Relaxed structures from a DFT study of these cases:
- an O vacancy with added NH near the interface of amorphous HfO2 on amorphous InGa3Zn2O8
- an O vacancy near the interface of amorphous HfO2 on amorphous InGa3Zn2O8

They can include metastable forms and reference structures, such as a clean host or a free molecule. Learned potentials proposed many of the starting structures, and made any amorphous part.

A periodic cell (Ga30HHf40In10NO159Zn20, charge +4), relaxed in r2SCAN:
261
Lattice="11 0 0 0 11 0 0 0 25.96" pbc="T T T"
Ga 0.895 4.79 0.281
O 0.674 1.319 0.375
Ga 1.873 9.319 0.563
O 4.333 10.991 0.692
O 4.576 5.701 0.75
O 0.636 7.98 0.813
O 3.533 8.447 0.928
Zn 4.813 1.887 1.034
O 10.313 5.784 1.002
In 9.733 2.444 1.084
O 7.699 9.955 1.345
Zn 7.298 0.846 1.733
O 1.895 5.509 1.733
O 7.245 5.861 1.724
Zn 7.142 7.961 1.8
In 9.822 9.833 1.811
O 1.09 10.355 1.918
Ga 1.455 1.316 2.104
Zn 5.766 4.594 2.119
Ga 4.558 9.793 2.132
O 3.214 2.048 2.232
O 6.255 2.642 2.174
O 0.652 3.079 2.348
Ga 0.56 6.779 2.307
O 9.115 7.795 2.305
O 9.365 0.862 2.445
In 3.514 6.808 2.465
O 8.939 3.702 2.603
Ga 8.949 5.584 2.555
Zn 2.724 3.87 2.743
O 5.301 8.099 2.876
O 5.802 0.09 3.053
O 1.748 7.863 3.215
O 4.304 4.989 3.43
O 3.382 10.162 3.509
O 10.633 5.815 3.602
Zn 7.562 2.876 3.66
Ga 1.525 9.681 3.712
Zn 4.059 1.018 3.752
Ga 0.263 4.098 3.869
O 1.208 0.792 4.019
O 10.38 9.662 3.967
O 8.206 6.096 4.297
In 10.122 0.852 4.435
In 9.128 7.983 4.456
Ga 6.811 10.704 4.52
O 1.98 4.308 4.62
Ga 5.528 7.929 4.721
O 7.175 8.937 4.735
O 8.07 1.073 4.918
O 3.538 7.029 4.951
O 10.383 3.006 5.052
O 6.638 3.601 5.159
Ga 3.511 5.18 5.187
O 3.715 1.846 5.418
Ga 7.253 5.247 5.566
O 1.716 9.507 5.636
O 5.93 6.49 5.763
In 1.889 1.074 6.017
O 6.018 0.306 6.082
Zn 5.059 2.959 6.173
Ga 2.875 8.217 6.158
O 10.781 0.289 6.447
O 9.812 7.952 6.434
O 4.689 8.816 6.411
Zn 0.066 9.357 6.694
Ga 7.562 1.298 6.759
Ga 10.548 3.524 6.788
O 4.084 4.6 6.874
Ga 4.811 10.512 7.154
O 10.669 5.248 7.345
O 7.978 5.324 7.313
Zn 5.761 7.347 7.429
O 3.106 0.07 7.547
O 0.869 2.362 7.489
O 9.106 2.474 7.467
O 6.359 2.458 7.615
Ga 9.178 6.717 7.609
O 2.201 7.694 7.813
O 8.368 0.009 7.926
Ga 10.134 0.916 8.077
Zn 1.056 6.148 8.183
O 7.46 7.81 8.286
In 7.751 3.7 8.684
O 0.497 9.926 8.688
Ga 4.264 4.776 8.765
Ga 7.454 9.586 8.812
O 5.753 10.588 8.775
Zn 2.061 2.574 8.888
O 4.686 6.761 8.943
Ga 2.294 10.364 9.036
Zn 5.436 1.615 9.112
O 3.909 2.966 9.173
O 10.255 7.127 9.19
O 2.497 5.649 9.549
Ga 3 7.556 9.557
O 6.041 4.621 9.757
O 10.137 1.267 9.929
Ga 10.771 8.838 10.014
O 3.568 9.337 9.962
O 2.067 0.816 10.105
O 7.364 2.009 10.112
O 9.171 4.282 10.102
O 8.925 9.642 10.132
In 6.358 6.726 10.277
Ga 8.533 0.653 10.615
O 1.449 3.303 10.601
Ga 9.669 5.986 10.576
O 6.44 8.953 10.585
O 1.393 7.947 10.659
Ga 5.043 10.205 10.849
O 4.972 1.128 11.008
Zn 6.145 3.061 11.228
O 8.246 6.951 11.168
In 10.555 3.057 11.313
Ga 1.956 5.042 11.267
Zn 0.815 0.258 11.441
In 3.179 2.125 11.454
O 0.044 5.353 11.607
Ga 7.999 8.854 11.671
O 3.556 4.165 11.759
O 10.899 9.571 11.897
O 5.1 6.867 11.982
O 7.866 10.863 12.158
O 8.084 2.483 12.514
N 8.689 3.538 12.495
Ga 1.054 8.079 12.546
O 10.578 1.271 12.558
H 8.025 4.337 12.659
Ga 4.69 5.244 12.666
O 2.126 6.298 12.81
O 5.088 10.113 12.783
O 2.295 0.841 12.903
O 6.048 4.009 12.862
Zn 9.711 10.607 13.237
O 0.826 3.54 13.3
Zn 5.708 8.237 13.281
O 7.647 8.377 13.395
O 10.589 7.341 13.471
Zn 3.352 10.326 13.729
Hf 0.302 5.433 13.777
O 2.196 8.665 13.923
Hf 6.619 0.49 13.967
Hf 0.937 1.758 14.216
O 4.954 1.699 14.366
O 4.269 5.248 14.477
O 9.431 5.186 14.545
Zn 8.813 7.244 14.471
O 8.407 10.77 14.717
Hf 3.159 6.976 14.751
O 7.36 2.334 14.995
Hf 5.582 3.639 14.952
O 4.897 7.989 14.995
O 0.242 10.881 15.078
O 10.151 2.247 15.204
O 1.51 5.798 15.323
O 5.807 10.544 15.466
O 2.27 2.241 15.62
O 3.001 10.573 15.642
Hf 8.772 3.721 15.736
O 6.949 4.846 15.748
Hf 9.53 0.572 16.12
O 7.896 7.589 16.228
Hf 4.333 0.995 16.251
Hf 1.349 9.533 16.346
Hf 6.149 8.785 16.549
O 2.61 7.696 16.64
O 10.86 7.851 16.642
O 4.681 3.137 16.661
O 0.172 4.126 16.943
Hf 0.939 6.2 17.259
Hf 1.903 3.052 17.387
O 8.644 4.397 17.548
O 5.406 7.12 17.535
O 10.372 10.263 17.461
O 5.823 1.041 17.649
Hf 6.983 5.749 17.638
O 7.638 9.757 17.722
O 9.189 1.712 17.759
Hf 9.185 8.387 17.782
O 2.105 9.993 18.043
O 3.294 1.638 18.078
O 2.372 4.907 18.118
O 5.025 9.559 18.112
O 0.656 1.912 18.462
Hf 3.69 7.99 18.527
Hf 5.238 2.713 18.773
Hf 10.133 3.604 18.794
O 6.056 4.539 18.806
O 8.249 6.855 18.756
O 10.793 5.695 18.901
O 1.67 7.433 19.027
Hf 10.092 0.446 19.204
Hf 6.459 10.891 19.278
Hf 2.758 0.305 19.545
O 10.184 8.368 19.543
O 6.929 2.005 19.771
O 3.871 6.436 19.831
O 4.684 0.858 20.088
O 8.853 4.441 20.132
Hf 1.792 5.585 20.078
O 8.433 10.706 20.09
O 3.29 9.355 20.168
O 0.755 10.803 20.213
O 0.769 3.84 20.28
O 9.819 2.063 20.441
O 4.321 3.434 20.469
Hf 9.479 6.387 20.467
Hf 0.92 8.743 20.611
O 6.198 9.704 20.992
O 2.382 1.63 21.122
Hf 7.694 3.155 21.259
O 0.425 6.734 21.311
O 8.129 7.632 21.333
Hf 4.694 5.282 21.366
Hf 0.534 2.239 21.552
O 6.671 4.865 21.788
Hf 8.166 9.568 21.841
O 2.635 5.495 21.88
Hf 4.417 8.991 21.952
O 10.353 9.408 21.961
Hf 4.258 1.984 22.056
O 5.337 7.134 22.111
O 2.305 8.38 22.192
O 9.145 5.582 22.403
O 6.265 2.107 22.495
O 4.214 10.926 22.539
Hf 7.29 6.61 22.942
O 8.723 2.777 22.964
O 4.292 3.943 22.974
O 0.485 3.449 23.115
O 0.476 0.895 23.228
Hf 1.651 6.73 23.194
O 7.3 8.626 23.515
O 8.74 10.704 23.504
Hf 10.726 10.114 23.794
Hf 9.665 4.365 23.921
O 3.204 1.697 24.034
O 0.331 8.155 24.013
O 4.337 8.903 24.059
Hf 7.136 2.152 24.417
O 5.866 5.896 24.471
O 3.162 6.34 24.453
O 0.344 5.747 24.574
Hf 3.953 10.847 24.593
O 6.103 0.258 24.665
Hf 1.298 2.173 24.665
O 8.579 6.415 24.685
Hf 4.181 4.442 24.885
O 1.953 10.246 24.953
O 8.07 3.85 25.125
Hf 7.54 9.934 25.173
O 5.457 2.948 25.424
Hf 4.721 7.42 25.377
O 10.707 3.463 25.532
O 2.36 3.791 25.526
Hf 10.213 7.312 25.463
O 9.648 9.38 25.557
Zn 7.255 5.434 25.835
O 8.229 1.215 25.887
O 6.391 8.322 25.957

A periodic cell (Ga30HHf40In10NO159Zn20, charge +4), relaxed in r2SCAN:
261
Lattice="11 0 0 0 11 0 0 0 25.96" pbc="T T T"
O 6.321 8.41 0.003
Ga 0.862 4.798 0.299
O 0.612 1.31 0.359
Ga 1.835 9.333 0.566
O 4.284 10.997 0.656
O 4.525 5.726 0.753
O 0.631 7.971 0.788
O 3.484 8.467 0.931
Zn 4.779 1.893 1.01
O 10.282 5.792 0.987
In 9.691 2.459 1.072
O 7.705 9.975 1.339
Zn 7.275 0.869 1.718
O 1.86 5.521 1.738
O 7.202 5.892 1.712
Zn 7.127 7.985 1.783
In 9.807 9.872 1.82
O 1.042 10.368 1.911
Ga 1.407 1.331 2.092
O 6.24 2.636 2.141
Zn 5.756 4.592 2.145
Ga 4.524 9.787 2.095
O 3.165 2.048 2.163
O 0.608 3.097 2.309
Ga 0.53 6.802 2.305
O 9.126 7.825 2.264
O 9.337 0.898 2.449
Ga 8.921 5.611 2.521
In 3.477 6.799 2.503
O 8.902 3.735 2.555
Zn 2.696 3.854 2.728
O 5.265 8.103 2.847
O 5.78 0.081 2.971
O 1.71 7.902 3.188
O 4.277 4.938 3.404
O 3.36 10.188 3.469
Zn 7.582 2.854 3.632
O 10.599 5.831 3.587
Zn 4.066 1.026 3.683
Ga 1.513 9.717 3.712
Ga 0.215 4.107 3.842
O 1.189 0.818 4.006
O 10.338 9.708 3.982
O 8.163 6.152 4.223
In 9.118 8.003 4.434
Ga 6.789 10.701 4.439
In 10.111 0.865 4.469
O 1.93 4.282 4.583
Ga 5.514 7.95 4.685
O 7.161 8.943 4.67
O 8.045 1.057 4.885
O 3.474 6.945 4.867
O 10.295 3.015 4.998
O 6.626 3.631 5.064
O 3.713 2.01 5.233
Ga 3.484 5.106 5.17
Ga 7.216 5.276 5.471
O 1.673 9.453 5.591
O 5.89 6.5 5.704
O 5.931 0.306 5.952
In 1.925 1.295 5.957
Zn 5.092 2.95 6.098
Ga 2.802 8.131 6.064
O 4.62 8.774 6.309
O 9.787 7.986 6.405
O 10.855 0.408 6.516
Zn 0.035 9.419 6.625
Ga 7.502 1.192 6.716
Ga 10.516 3.48 6.75
O 4.111 4.571 6.842
Ga 4.782 10.467 7.068
O 7.959 5.324 7.183
O 1.096 2.696 7.298
O 10.566 5.222 7.282
O 3.097 0.14 7.384
Zn 5.729 7.349 7.379
O 6.338 2.404 7.514
O 9.138 2.398 7.49
Ga 9.164 6.707 7.545
O 2.106 7.547 7.676
O 8.369 10.865 7.765
Zn 1.009 6.006 8.12
Ga 9.99 0.755 8.16
O 7.454 7.744 8.245
In 7.736 3.711 8.497
O 0.456 9.941 8.642
O 5.803 10.485 8.598
Ga 4.317 4.768 8.723
Ga 7.491 9.539 8.808
Zn 1.954 2.715 8.921
O 4.635 6.747 8.874
Ga 2.257 10.445 8.857
Zn 5.563 1.579 9.134
O 10.252 7.067 9.13
O 3.892 2.992 9.198
Ga 2.924 7.502 9.388
O 2.456 5.578 9.507
O 6.111 4.703 9.628
O 3.492 9.282 9.597
O 7.291 2.115 9.946
Ga 10.768 8.789 9.941
O 2.075 0.882 9.969
O 10.055 1.173 10.008
O 8.983 9.468 10.107
O 8.952 4.352 10.155
In 6.388 6.75 10.17
Ga 9.579 6.028 10.532
O 6.442 8.929 10.476
O 1.392 7.874 10.584
Ga 4.908 10.011 10.644
O 1.295 3.297 10.675
O 4.971 0.826 10.806
Ga 8.431 1.148 10.985
Zn 0.612 0.49 11.094
In 3.438 2.114 11.183
Zn 7.307 3.65 11.244
Ga 1.93 5.008 11.227
O 8.207 6.969 11.237
In 10.459 3.181 11.615
O 10.972 5.419 11.589
Ga 7.967 8.925 11.606
O 0.14 9.675 11.765
O 3.478 4.107 11.854
O 5.162 6.684 11.904
O 7.799 10.911 12.183
O 8.644 2.526 12.26
Ga 1.189 8.198 12.438
O 4.563 9.55 12.406
Ga 4.788 5.085 12.589
O 0.083 1.273 12.813
O 6.213 3.912 12.813
O 2.079 6.335 12.774
O 2.873 1.161 12.944
Zn 5.602 8.124 13.169
O 7.459 8.564 13.313
Zn 10.332 10.507 13.313
O 0.781 3.764 13.42
O 10.557 7.613 13.435
H 6.81 4.106 13.581
Zn 3.394 10.382 13.559
Hf 0.259 5.74 13.675
O 2.204 8.592 14.004
Hf 7.219 0.407 14.123
Hf 1.557 2.084 14.086
N 9.473 4.551 14.229
O 4.303 5.186 14.397
Zn 8.954 8.198 14.475
Hf 3.163 6.871 14.7
O 8.87 10.324 14.673
O 5.526 1.659 14.893
O 4.918 7.809 14.976
O 0.328 10.424 15.031
O 9.531 5.442 15.131
O 8.392 1.685 15.187
O 7.039 4.135 15.3
O 1.433 5.813 15.299
O 6.123 10.272 15.345
Hf 5.09 3.583 15.386
O 3.026 10.708 15.434
O 2.957 2.918 15.46
O 0.493 1.885 15.789
Hf 9.936 0.556 16.01
Hf 8.776 3.487 16.063
O 8.034 7.733 16.13
Hf 1.565 9.357 16.122
Hf 4.671 0.388 16.395
Hf 6.186 8.535 16.477
O 2.674 7.56 16.619
O 10.877 7.895 16.709
O 10.866 4.132 16.938
Hf 1.762 2.927 17.166
Hf 0.84 6.188 17.247
O 5.257 3.97 17.302
O 9.938 10.296 17.537
O 9.451 1.922 17.634
O 4.726 9.635 17.57
O 5.992 1.112 17.724
O 5.417 7.061 17.67
O 3.42 1.699 17.817
O 8.234 4.269 17.76
Hf 9.085 8.363 17.852
O 2.018 10.052 17.871
O 2.17 4.734 18.046
O 7.343 9.482 18.012
Hf 6.695 5.52 18.176
Hf 3.613 7.986 18.512
O 0.917 1.734 18.587
O 8.131 6.781 18.794
Hf 10.071 3.683 18.926
O 10.712 5.706 18.913
Hf 5.174 2.68 18.959
O 1.643 7.393 18.979
Hf 10.118 0.499 19.173
Hf 2.61 0.423 19.361
Hf 6.532 10.927 19.368
O 10.132 8.306 19.583
O 6.08 4.578 19.734
O 3.82 6.361 19.747
O 6.899 2.009 19.872
O 4.584 0.855 19.98
O 3.279 9.375 20.044
Hf 1.796 5.54 20.054
O 0.7 10.715 20.148
O 8.463 10.765 20.117
O 0.703 3.848 20.315
O 8.817 4.496 20.252
O 9.816 2.095 20.397
O 4.059 3.388 20.505
Hf 9.456 6.444 20.54
Hf 0.89 8.721 20.605
O 6.179 9.75 20.999
O 2.288 1.542 21.131
Hf 7.553 3.264 21.34
O 0.429 6.71 21.296
Hf 4.71 5.263 21.379
O 8.066 7.661 21.356
Hf 0.485 2.238 21.581
O 2.635 5.528 21.853
Hf 4.36 9.01 21.918
Hf 8.174 9.597 21.87
O 5.29 7.156 22.041
O 10.339 9.394 21.971
Hf 4.128 1.983 22.102
O 6.63 4.878 22.147
O 2.286 8.39 22.139
O 6.16 2.132 22.504
O 9.15 5.683 22.471
O 4.178 10.932 22.523
O 8.67 2.819 22.95
O 4.221 3.952 22.992
Hf 7.261 6.67 23.017
O 0.449 3.469 23.12
O 0.43 0.915 23.238
Hf 1.624 6.726 23.187
O 7.265 8.695 23.527
O 8.747 10.731 23.504
Hf 10.731 10.114 23.817
Hf 9.631 4.386 23.938
O 3.148 1.686 24.028
O 0.321 8.152 23.998
O 4.29 8.899 24.023
Hf 7.067 2.181 24.419
O 5.812 5.968 24.506
O 3.122 6.365 24.451
O 6.061 0.285 24.648
O 0.315 5.753 24.568
Hf 3.915 10.832 24.582
Hf 1.25 2.192 24.679
O 8.522 6.458 24.741
Hf 4.135 4.49 24.904
O 1.899 10.241 24.936
O 8.046 3.856 25.146
Hf 7.526 9.993 25.183
O 5.414 2.982 25.415
Hf 4.672 7.459 25.411
O 10.676 3.476 25.528
O 2.325 3.802 25.525
Hf 10.195 7.329 25.468
O 9.646 9.401 25.546
Zn 7.199 5.426 25.842
O 8.183 1.214 25.855

A periodic cell (Ga30HHf40In10NO159Zn20, charge +4, net moment 2 μB), relaxed in r2SCAN:
261
Lattice="11 0 0 0 11 0 0 0 25.96" pbc="T T T"
Ga 0.913 4.926 0.197
O 0.64 1.434 0.474
Ga 1.875 9.395 0.563
O 4.44 10.957 0.648
O 4.59 5.758 0.738
O 0.649 8.045 0.819
O 3.504 8.472 0.912
Zn 4.877 1.867 0.965
In 9.725 2.436 1.048
O 10.333 5.87 0.967
O 7.746 9.964 1.356
O 1.904 5.601 1.668
O 7.283 5.869 1.724
Zn 7.333 0.842 1.793
Zn 7.188 7.968 1.788
In 9.825 9.854 1.887
O 1.044 10.388 1.928
Zn 5.801 4.576 2.033
O 3.245 1.968 2.106
O 6.297 2.621 2.132
Ga 4.608 9.776 2.102
Ga 1.451 1.337 2.189
Zn 2.745 3.852 2.343
Ga 0.554 6.825 2.314
O 9.162 7.802 2.349
In 3.534 6.811 2.427
O 9.374 0.9 2.514
O 8.988 3.703 2.522
Ga 9.009 5.571 2.549
O 0.876 3.157 2.579
O 5.364 8.095 2.794
O 5.847 0.057 3.056
O 4.236 4.746 3.283
O 1.734 7.882 3.27
O 3.385 10.159 3.431
Zn 7.624 2.928 3.591
O 10.695 5.782 3.595
Zn 4.105 1.003 3.663
Ga 1.52 9.726 3.703
O 1.204 0.756 4.069
Ga 0.409 4.142 4.086
O 10.356 9.661 4.052
O 8.274 6.019 4.3
In 9.151 7.92 4.513
Ga 6.806 10.611 4.543
In 10.123 0.83 4.55
O 3.731 6.897 4.643
Ga 5.592 7.813 4.645
O 7.197 8.844 4.716
O 8.095 0.88 5.065
O 10.38 2.964 5.097
O 6.769 3.514 5.142
O 1.924 4.641 5.126
Ga 3.762 5.025 5.076
O 3.729 1.889 5.263
Ga 7.374 5.155 5.613
O 1.733 9.467 5.585
O 5.982 6.347 5.678
Ga 2.831 8.04 5.772
In 1.976 1.098 6.034
O 5.927 0.164 6.077
Zn 5.213 2.723 6.084
O 4.619 8.648 6.255
O 9.85 7.818 6.484
O 10.815 0.285 6.637
Zn 0.076 9.291 6.613
O 4.319 4.393 6.739
Ga 7.515 1.022 6.861
Ga 10.539 3.214 6.915
Zn 1.667 5.119 7.016
Ga 4.727 10.286 7.108
O 2.092 7.165 7.198
O 1.241 2.578 7.311
O 10.767 4.981 7.338
O 8.113 5.196 7.341
Zn 5.759 7.232 7.333
O 3.056 10.956 7.501
O 6.362 2.252 7.62
Ga 9.575 6.377 7.574
O 9.158 2.223 7.696
O 8.269 10.695 7.991
Ga 9.94 0.515 8.323
O 7.237 7.665 8.455
Ga 4.361 4.459 8.643
In 7.716 3.549 8.692
O 4.616 6.554 8.746
O 0.318 9.748 8.697
O 5.6 10.267 8.737
O 2.512 4.986 8.833
Ga 2.857 7.047 8.855
Ga 7.33 9.392 9.039
Ga 2.123 10.337 8.96
Zn 1.957 2.518 9.08
Zn 5.481 1.357 9.237
O 3.954 2.708 9.339
O 10.04 6.956 9.343
O 6.044 4.546 9.617
O 3.16 8.969 9.688
Ga 10.49 8.669 9.991
O 2.023 0.768 10.087
O 7.193 1.893 10.09
O 9.934 0.921 10.206
O 0.584 3.429 10.16
In 6.257 6.621 10.171
O 1.761 6.894 10.325
O 8.806 9.371 10.39
O 8.686 4.181 10.532
Ga 1.499 4.996 10.537
Ga 4.678 9.804 10.62
Ga 9.327 5.9 10.723
O 6.251 8.814 10.75
O 4.92 0.556 10.981
Ga 8.265 0.812 11.114
Zn 0.574 0.283 11.218
O 7.964 6.845 11.436
In 3.697 2.151 11.483
Zn 6.884 3.326 11.506
O 0.655 9.244 11.454
In 10.215 2.944 11.64
O 2.769 4.155 11.636
Ga 2.285 8.164 11.589
O 10.847 5.474 11.7
O 4.88 6.51 11.776
Ga 7.782 8.777 11.946
O 3.79 9.107 12.252
Ga 4.15 5.007 12.439
O 7.695 10.673 12.437
O 8.312 2.187 12.488
O 5.255 3.486 12.567
O 0.262 1.348 12.742
O 1.994 6.854 12.921
O 3.113 1.028 13.122
Zn 5.318 7.817 13.1
O 10.012 7.926 13.358
Zn 0.155 9.421 13.473
Hf 0.06 6.238 13.556
O 7.087 8.293 13.587
N 0.046 3.829 13.8
Zn 3.812 10.279 13.841
O 1.227 3.498 13.945
H 7.098 5.149 14.089
Hf 7.308 0.853 14.15
Hf 1.559 1.313 14.335
O 3.979 5.348 14.285
O 1.762 8.804 14.501
O 9.364 5.708 14.591
Zn 8.484 7.477 14.593
Hf 2.882 7.11 14.784
O 6.959 4.63 14.89
O 4.64 8.068 14.922
O 5.581 10.553 14.922
O 0.132 10.735 14.916
O 5.766 1.971 14.975
O 8.65 2.23 15.118
Hf 4.997 3.796 15.148
O 1.189 5.967 15.244
O 8.287 10.685 15.341
O 2.717 10.969 15.537
O 3.235 2.658 15.601
Hf 9.015 4.123 15.714
O 0.557 1.936 16.007
Hf 9.759 0.838 16.127
Hf 4.51 0.822 16.3
Hf 6.047 8.94 16.273
O 7.721 7.661 16.36
Hf 1.179 9.532 16.382
O 2.417 7.702 16.738
O 10.67 7.973 16.717
O 10.815 4.262 16.879
O 5.311 4.163 17.056
Hf 1.819 2.995 17.204
Hf 0.749 6.293 17.207
O 8.188 4.567 17.387
O 4.649 9.936 17.39
O 5.305 7.417 17.537
O 10.263 10.387 17.527
O 5.921 1.29 17.676
O 9.42 1.913 17.864
Hf 6.677 5.873 17.883
Hf 8.945 8.537 17.862
O 7.308 9.769 17.92
O 3.411 1.877 17.986
O 2.11 4.87 18.02
O 2.092 10.085 18.035
Hf 3.556 8.253 18.448
O 0.919 1.948 18.696
Hf 5.272 2.957 18.841
Hf 10.106 3.723 18.884
O 10.685 5.804 18.893
O 8.082 6.956 18.852
O 1.567 7.581 19.061
Hf 10.16 0.568 19.258
Hf 6.538 0.155 19.35
O 5.976 4.928 19.433
Hf 2.716 0.533 19.457
O 10.049 8.454 19.582
O 3.769 6.573 19.692
O 6.954 2.239 19.813
O 4.694 1.037 20.038
O 8.743 4.549 20.039
Hf 1.772 5.716 20.015
O 3.494 9.569 20.054
O 8.463 10.888 20.13
O 0.788 10.851 20.25
O 4.173 3.518 20.445
O 0.657 4.011 20.353
O 9.843 2.191 20.5
Hf 9.423 6.477 20.473
Hf 0.81 8.821 20.613
O 6.232 9.862 20.971
O 2.382 1.692 21.173
Hf 4.739 5.408 21.195
O 0.378 6.814 21.327
Hf 7.716 3.331 21.366
O 8.138 7.721 21.411
Hf 0.565 2.373 21.588
O 2.663 5.631 21.792
Hf 4.434 9.113 21.883
Hf 8.15 9.673 21.869
O 6.642 4.948 21.957
O 5.341 7.243 22.028
O 10.314 9.496 21.989
Hf 4.254 2.097 22.051
O 2.323 8.488 22.064
O 9.101 5.548 22.359
O 4.251 0.028 22.529
O 6.284 2.207 22.497
O 4.284 4.045 22.914
O 8.761 2.829 23.018
Hf 7.263 6.688 22.963
Hf 1.698 6.841 23.129
O 0.543 3.534 23.18
O 0.458 0.997 23.271
O 7.259 8.738 23.523
O 8.729 10.803 23.522
Hf 10.715 10.213 23.809
Hf 9.683 4.444 23.948
O 0.415 8.277 24.015
O 4.295 8.967 24.026
O 3.224 1.789 24.05
Hf 7.16 2.207 24.424
O 3.168 6.397 24.423
O 0.365 5.848 24.514
O 5.865 5.986 24.481
O 6.12 0.34 24.642
Hf 3.979 10.916 24.57
Hf 1.32 2.223 24.72
O 8.615 6.488 24.654
Hf 4.2 4.511 24.817
O 1.956 10.406 25
O 8.101 3.908 25.158
Hf 7.543 10.005 25.19
O 5.481 3.027 25.403
Hf 10.254 7.41 25.435
Hf 4.706 7.504 25.365
O 9.654 9.439 25.539
O 10.739 3.548 25.561
O 2.394 3.861 25.565
Zn 7.28 5.512 25.821
O 8.235 1.237 25.9
O 6.384 8.387 25.956
